Relaxed crystal structures

Zr5GaAl3 (P63/mcm), relaxed in r2SCAN:
{"group": "P6_3/mcm", "cell": {"a": 8.465, "c": 5.775}, "sites": [["Zr", "4d", "1/3", "2/3", 0], ["Zr", "6g", 0.2768, 0, 0.25], ["Ga", "2b", 0, 0, 0], ["Al", "6g", 0.6216, 0, 0.25]]}

Zr3Nb2GaAl3 (P63/mcm), relaxed in r2SCAN:
{"group": "P6_3/mcm", "cell": {"a": 8.32, "c": 5.565}, "sites": [["Nb", "4d", "1/3", "2/3", 0], ["Zr", "6g", 0.2818, 0, 0.25], ["Ga", "2b", 0, 0, 0], ["Al", "6g", 0.6158, 0, 0.25]]}

Zr3Nb2GaAl3 (P63/mcm), relaxed in PBEsol:
{"group": "P6_3/mcm", "cell": {"a": 8.257, "c": 5.516}, "sites": [["Nb", "4d", "1/3", "2/3", 0], ["Zr", "6g", 0.2827, 0, 0.25], ["Ga", "2b", 0, 0, 0], ["Al", "6g", 0.617, 0, 0.25]]}

Zr3Ti2GaAl3 (P63/mcm), relaxed in r2SCAN:
{"group": "P6_3/mcm", "cell": {"a": 8.289, "c": 5.633}, "sites": [["Ti", "4d", "1/3", "2/3", 0], ["Zr", "6g", 0.2797, 0, 0.25], ["Ga", "2b", 0, 0, 0], ["Al", "6g", 0.6156, 0, 0.25]]}

Zr5Pt3Ga (P63/mcm), relaxed in r2SCAN:
{"group": "P6_3/mcm", "cell": {"a": 8.604, "c": 5.415}, "sites": [["Zr", "4d", "1/3", "2/3", 0], ["Zr", "6g", 0.278, 0, 0.25], ["Ga", "2b", 0, 0, 0], ["Pt", "6g", 0.594, 0, 0.25]]}

Hf2Zr3GaAl3 (P63/mcm), relaxed in r2SCAN:
{"group": "P6_3/mcm", "cell": {"a": 8.385, "c": 5.802}, "sites": [["Hf", "4d", "1/3", "2/3", 0], ["Zr", "6g", 0.2785, 0, 0.25], ["Ga", "2b", 0, 0, 0], ["Al", "6g", 0.6194, 0, 0.25]]}

Zr3V2GaAl3 (P63/mcm), relaxed in r2SCAN:
{"group": "P6_3/mcm", "cell": {"a": 8.219, "c": 5.521}, "sites": [["V", "4d", "1/3", "2/3", 0], ["Zr", "6g", 0.2814, 0, 0.25], ["Ga", "2b", 0, 0, 0], ["Al", "6g", 0.6141, 0, 0.25]]}

Zr3V2GaAl3 (P63/mcm), no spin, relaxed in r2SCAN:
{"group": "P6_3/mcm", "cell": {"a": 8.157, "c": 5.46}, "sites": [["V", "4d", "1/3", "2/3", 0], ["Zr", "6g", 0.2862, 0, 0.25], ["Ga", "2b", 0, 0, 0], ["Al", "6g", 0.6148, 0, 0.25]]}

Zr3Ti2Ga3 (P63/mcm), relaxed in r2SCAN:
{"group": "P6_3/mcm", "cell": {"a": 7.928, "c": 5.491}, "sites": [["Ti", "4d", "1/3", "2/3", 0], ["Zr", "6g", 0.2443, 0, 0.25], ["Ga", "6g", 0.6, 0, 0.25]]}

Zr3Nb2GaAl3 (Cmcm), relaxed in r2SCAN:
{"group": "Cmcm", "cell": {"a": 14.282, "b": 8.308, "c": 5.585}, "sites": [["Nb", "8e", 0.3342, 0, 0], ["Zr", "4c", 0, 0.2917, 0.25], ["Zr", "8g", 0.1442, 0.8504, 0.25], ["Al", "4a", 0, 0, 0], ["Ga", "4c", 0, 0.6216, 0.25], ["Al", "8g", 0.3121, 0.6855, 0.25]]}

Zr3Nb2GaAl3 (P-3m1), relaxed in r2SCAN:
{"group": "P-3m1", "cell": {"a": 5.337, "c": 13.497}, "sites": [["Nb", "1a", 0, 0, 0], ["Ga", "2d", "1/3", "2/3", 0.6711], ["Nb", "3f", 0.5, 0, 0.5], ["Al", "6i", 0.8351, 0.1649, 0.1666], ["Zr", "2c", 0, 0, 0.3691], ["Zr", "2d", "1/3", "2/3", 0.0373], ["Zr", "2d", "1/3", "2/3", 0.2901]]}
